Relaxed crystal structures

AgTaSe3 (Cmcm), relaxed in r2SCAN:
{"group": "Cmcm", "cell": {"a": 3.541, "b": 14.706, "c": 8.205}, "sites": [["Ag", "4a", 0, 0, 0], ["Ta", "4c", 0, 0.7376, 0.25], ["Se", "4c", 0, 0.1021, 0.25], ["Se", "8f", 0, 0.3288, 0.0696]]}

AgTaTe3 (Cmcm), relaxed in r2SCAN:
{"group": "Cmcm", "cell": {"a": 3.797, "b": 15.562, "c": 8.879}, "sites": [["Ag", "4a", 0, 0, 0], ["Ta", "4c", 0, 0.7367, 0.25], ["Te", "4c", 0, 0.098, 0.25], ["Te", "8f", 0, 0.3314, 0.0684]]}

AgTaS3 (Cmcm), relaxed in PBE:
{"group": "Cmcm", "cell": {"a": 3.393, "b": 14.318, "c": 7.778}, "sites": [["Ag", "4a", 0, 0, 0], ["Ta", "4c", 0, 0.7368, 0.25], ["S", "4c", 0, 0.1037, 0.25], ["S", "8f", 0, 0.3256, 0.0704]]}

KTaSe3 (P63mc), relaxed in r2SCAN:
{"group": "P6_3mc", "cell": {"a": 7.35, "c": 6.141}, "sites": [["K", "2b", "1/3", "2/3", 0], ["Ta", "2a", 0, 0, 0.1943], ["Se", "6c", 0.1645, 0.8355, 0.4871]]}

CsTaTe3 (P63/mmc), relaxed in r2SCAN:
{"group": "P6_3/mmc", "cell": {"a": 8.236, "c": 6.356}, "sites": [["Cs", "2c", "1/3", "2/3", 0.25], ["Ta", "2a", 0, 0, 0], ["Te", "6h", 0.8389, 0.6778, 0.25]]}

CsTaTe3 (Cmc21), relaxed in r2SCAN:
{"group": "Cmc2_1", "cell": {"a": 8.242, "b": 14.097, "c": 6.426}, "sites": [["Cs", "4a", 0, 0.1611, 0], ["Ta", "4a", 0, 0.4769, 0.2473], ["Te", "4a", 0, 0.3383, 0.5272], ["Te", "8b", 0.237, 0.418, 0.9868]]}

TlTaSe3 (P63mc), relaxed in PBE:
{"group": "P6_3mc", "cell": {"a": 7.317, "c": 6.109}, "sites": [["Tl", "2b", "1/3", "2/3", 0], ["Ta", "2a", 0, 0, 0.2113], ["Se", "6c", 0.1667, 0.8333, 0.4967]]}

KTaSe3 (Cmc21), relaxed in r2SCAN:
{"group": "Cmc2_1", "cell": {"a": 7.359, "b": 12.584, "c": 6.144}, "sites": [["K", "4a", 0, 0.1581, 0.005], ["Ta", "4a", 0, 0.4727, 0.2274], ["Se", "4a", 0, 0.3409, 0.53], ["Se", "8b", 0.2446, 0.4114, 0.9956]]}

CsTaTe3 (C2221), relaxed in r2SCAN:
{"group": "C222_1", "cell": {"a": 8.151, "b": 14.241, "c": 6.428}, "sites": [["Cs", "4b", 0, 0.3273, 0.25], ["Ta", "4a", 0.0411, 0, 0], ["Te", "4b", 0, 0.8418, 0.25], ["Te", "8c", 0.2444, 0.0782, 0.274]]}

AuTaTe3 (Cmcm), relaxed in PBE:
{"group": "Cmcm", "cell": {"a": 3.774, "b": 15.741, "c": 8.831}, "sites": [["Au", "4a", 0, 0, 0], ["Ta", "4c", 0, 0.7347, 0.25], ["Te", "4c", 0, 0.0953, 0.25], ["Te", "8f", 0, 0.3304, 0.0685]]}

KTaO3 (Pm-3m), relaxed in PBE:
{"group": "Pm-3m", "cell": {"a": 4.025}, "sites": [["K", "1a", 0, 0, 0], ["Ta", "1b", 0.5, 0.5, 0.5], ["O", "3c", 0, 0.5, 0.5]]}

TaRu3C (Pm-3m), relaxed in PBE:
{"group": "Pm-3m", "cell": {"a": 4.047}, "sites": [["Ta", "1a", 0, 0, 0], ["C", "1b", 0.5, 0.5, 0.5], ["Ru", "3c", 0, 0.5, 0.5]]}

NaTaSe3 (Cmc21), relaxed in r2SCAN:
{"group": "Cmc2_1", "cell": {"a": 7.179, "b": 12.511, "c": 6.129}, "sites": [["Na", "4a", 0, 0.1178, 0.015], ["Ta", "4a", 0, 0.4714, 0.1716], ["Se", "4a", 0, 0.3399, 0.4722], ["Se", "8b", 0.2491, 0.4108, 0.9332]]}
